Relaxed point defects in Sc2Ti2N3 (R-3m)

Each is one defect in a periodic cell, named by the atoms that it adds and removes. Nearby atoms may have rearranged, and its site needn't be the most stable one. Unless it was free, the lattice is the bulk crystal's, which may come from another functional.

O in place of one N atom (N26OSc18Ti18), relaxed in r2SCAN:
63
Lattice="-1.5476 -0.8935 -9.9677 -3.0951 -7.1479 9.9677 -10.833 -6.2544 19.9354" pbc="T T T"
Ti -1.547 -0.893 -6.192
Ti -4.643 -2.681 -3.782
N -4.644 -4.473 -2.659
N -3.092 -1.785 -2.66
Sc -4.643 -6.23 -1.316
Sc -6.19 -3.574 -1.291
Sc -3.097 -3.574 -1.29
Sc -1.57 -0.906 -1.316
N -3.103 -5.374 0
N -4.643 -2.68 0.001
N -1.54 -2.667 0
O 0 0 0
Sc -4.642 -4.468 1.289
Sc -3.094 -1.786 1.288
N -4.641 -6.262 2.66
N -6.189 -3.573 2.671
N -3.094 -3.573 2.672
N -1.539 -0.888 2.659
Ti -6.19 -5.354 3.784
Ti -3.095 -5.354 3.782
Ti -4.643 -2.681 3.778
Ti -1.552 -2.684 3.784
Ti -9.28 -7.145 6.184
Ti -6.196 -7.145 6.186
Ti -7.738 -4.467 6.19
Ti -4.649 -4.464 6.183
N -9.291 -8.933 7.309
N -10.842 -6.26 7.309
N -7.739 -6.255 7.296
N -4.637 -6.259 7.308
N -6.192 -3.575 7.297
Sc -10.812 -8.054 8.651
Sc -7.739 -8.043 8.678
Sc -9.287 -5.362 8.679
Sc -6.19 -5.361 8.679
N -9.3 -7.148 9.967
N -6.175 -7.148 9.968
N -7.738 -4.467 9.967
N -4.635 -4.481 9.968
Sc -9.286 -8.934 11.256
Sc -7.737 -6.253 11.258
Sc -10.811 -6.242 11.284
Sc -4.664 -6.242 11.284
Sc -6.191 -3.574 11.259
N -10.839 -8.036 12.627
N -7.737 -8.04 12.64
N -9.289 -5.363 12.628
N -6.185 -5.363 12.627
Ti -9.279 -7.151 13.749
Ti -7.737 -4.467 13.749
Ti -10.827 -9.831 13.752
Ti -6.196 -7.151 13.752
Ti -13.923 -11.612 16.152
Ti -12.381 -8.942 16.154
Ti -9.286 -8.942 16.151
Ti -10.833 -6.255 16.159
N -12.382 -10.722 17.264
N -10.835 -8.034 17.276
Sc -10.833 -9.828 18.647
N -9.293 -8.922 19.935
Sc -12.379 -10.722 21.226
Sc -10.832 -8.066 21.252
N -10.832 -9.823 22.594
